Relaxed structures: Sc3AsSe2

Films of Sc3AsSe2 with (010) faces were cut to different thicknesses. Each has the bulk's composition, and bare surfaces. Indices refer to the conventional cell of the ordered crystal (C2/m). On the cubic axes of the simpler crystal in which As and Se aren't told apart, (010) is of the type {110}. The in-plane lattice was held at the bulk's, and all atoms relaxed.

Sc3AsSe2 (C2/m), relaxed in PBEsol (Quantum ESPRESSO):
{"group": "C2/m", "cell": {"a": 6.606, "b": 11.454, "c": 6.641, "beta": 109.4}, "sites": [["As", "4g", 0, 0.333, 0], ["Sc", "4i", 0.2381, 0.5, 0.2401], ["Sc", "8j", 0.249, 0.3297, 0.7598], ["Se", "2a", 0, 0, 0], ["Se", "2d", 0, 0.5, 0.5], ["Se", "4h", 0, 0.1645, 0.5]]}

The (010) surface of Sc3AsSe2 (C2/m), 5.7 Å film, relaxed in r2SCAN (VASP):
12
Lattice="6.7353 -0.0005 0 -2.225 6.3184 0 0 0 16.909" pbc="T T F"
As 0 0 6.39
Se 2.255 3.159 6.509
Sc 4.55 1.542 6.733
Sc -0.04 4.776 6.733
Se 3.368 0 8.455
Sc 1.078 1.511 8.455
Se -1.112 3.159 8.455
Sc 3.432 4.807 8.455
Sc 4.55 1.542 10.176
Sc -0.04 4.776 10.176
Se 2.255 3.159 10.4
As 0 0 10.519

The (010) surface of Sc3AsSe2 (C2/m), 5.7 Å film, relaxed in PBEsol (Quantum ESPRESSO):
12
Lattice="6.6409 -0.0005 0 -2.1938 6.2314 0 0 0 16.909" pbc="T T F"
As 0 0 6.393
Se 2.224 3.115 6.517
Sc 4.472 1.531 6.745
Sc -0.025 4.7 6.745
Se 3.32 0 8.455
Sc 1.064 1.492 8.455
Se -1.097 3.116 8.455
Sc 3.383 4.739 8.455
Sc 4.472 1.531 10.164
Sc -0.025 4.7 10.164
Se 2.224 3.115 10.392
As 0 0 10.516

The (010) surface of Sc3AsSe2 (C2/m), 11.5 Å film, relaxed in r2SCAN (VASP):
24
Lattice="6.7353 -0.0005 0 -2.225 6.3184 0 0 0 22.6436" pbc="T T F"
As 0 0 6.305
Se 2.255 3.159 6.435
Sc 4.521 1.521 6.734
Sc -0.01 4.797 6.734
Sc 1.071 1.495 8.283
Sc 3.439 4.823 8.283
Se 3.368 0 8.52
Se -1.112 3.159 8.453
As 0 0 10.316
Se 2.255 3.159 10.292
Sc 4.572 1.573 10.396
Sc -0.062 4.745 10.396
Sc 1.051 1.586 12.248
Sc 3.46 4.732 12.248
As -1.112 3.159 12.328
Se 3.368 0 12.352
Se 2.255 3.159 14.124
Se 0 0 14.19
Sc 4.552 1.664 14.36
Sc -0.041 4.654 14.36
Sc 1.102 1.637 15.909
Sc 3.408 4.681 15.909
Se 3.368 0 16.208
As -1.112 3.159 16.339

The (010) surface of Sc3AsSe2 (C2/m), 11.5 Å film, relaxed in PBEsol (Quantum ESPRESSO):
24
Lattice="6.6409 -0.0005 0 -2.1938 6.2314 0 0 0 22.6436" pbc="T T F"
As 0 0 6.35
Se 2.224 3.115 6.472
Sc 4.458 1.524 6.792
Sc -0.011 4.707 6.792
Sc 1.061 1.483 8.331
Sc 3.386 4.748 8.331
Se 3.32 0 8.545
Se -1.097 3.116 8.512
As 0 0 10.327
Se 2.224 3.115 10.295
Sc 4.493 1.548 10.414
Sc -0.046 4.683 10.414
Sc 1.051 1.568 12.23
Sc 3.396 4.663 12.23
Se 3.32 0 12.348
As -1.097 3.116 12.317
Se 0 0 14.132
Se 2.224 3.115 14.098
Sc 4.483 1.633 14.312
Sc -0.036 4.598 14.312
Sc 1.086 1.591 15.852
Sc 3.361 4.64 15.852
Se 3.32 0 16.171
As -1.097 3.116 16.294

The (010) surface of Sc3AsSe2 (C2/m), 17.2 Å film, relaxed in r2SCAN (VASP):
36
Lattice="6.7353 -0.0005 0 -2.225 6.3184 0 0 0 28.3782" pbc="T T F"
As 0 0 6.273
Se 2.255 3.159 6.407
Sc 4.531 1.533 6.714
Sc -0.021 4.784 6.714
Sc 1.073 1.496 8.247
Sc 3.438 4.822 8.247
Se -1.112 3.159 8.422
Se 3.368 0 8.465
As 0 0 10.286
Sc 4.572 1.567 10.35
Se 2.255 3.159 10.273
Sc -0.062 4.751 10.35
Sc 1.046 1.589 12.183
Sc 3.464 4.729 12.183
Se 3.368 0 12.293
As -1.112 3.159 12.253
Se 0 0 14.189
Sc 4.545 1.671 14.189
Se 2.255 3.159 14.189
Sc -0.034 4.647 14.189
Se 3.368 0 16.085
As -1.112 3.159 16.125
Sc 1.046 1.589 16.196
Sc 3.464 4.729 16.196
Sc 4.572 1.567 18.028
Sc -0.062 4.751 18.028
As 0 0 18.093
Se 2.255 3.159 18.105
Se 3.368 0 19.913
Se -1.112 3.159 19.956
Sc 1.073 1.496 20.131
Sc 3.438 4.822 20.131
Sc 4.531 1.533 21.664
Sc -0.021 4.784 21.664
Se 2.255 3.159 21.971
As 0 0 22.105

The (010) surface of Sc3AsSe2 (C2/m), 17.2 Å film, relaxed in PBEsol (Quantum ESPRESSO):
36
Lattice="6.6409 -0.0005 0 -2.1938 6.2314 0 0 0 28.3782" pbc="T T F"
As 0 0 6.37
Se 2.224 3.115 6.491
Sc 4.462 1.527 6.811
Sc -0.015 4.704 6.811
Sc 1.064 1.487 8.346
Sc 3.383 4.744 8.346
Se 3.32 0 8.54
Se -1.097 3.116 8.514
As 0 0 10.345
Se 2.224 3.115 10.321
Sc 4.49 1.544 10.404
Sc -0.043 4.687 10.404
Sc 1.049 1.566 12.224
Sc 3.398 4.665 12.224
Se 3.32 0 12.32
As -1.097 3.116 12.281
Se 0 0 14.189
Sc 4.475 1.633 14.189
Se 2.224 3.115 14.189
Sc -0.028 4.598 14.189
Se 3.32 0 16.059
As -1.097 3.116 16.097
Sc 1.049 1.566 16.154
Sc 3.398 4.665 16.154
As 0 0 18.034
Sc 4.49 1.544 17.974
Sc -0.043 4.687 17.974
Se 2.224 3.115 18.057
Se 3.32 0 19.839
Se -1.097 3.116 19.864
Sc 1.064 1.487 20.033
Sc 3.383 4.744 20.033
Sc 4.462 1.527 21.567
Sc -0.015 4.704 21.567
Se 2.224 3.115 21.887
As 0 0 22.008
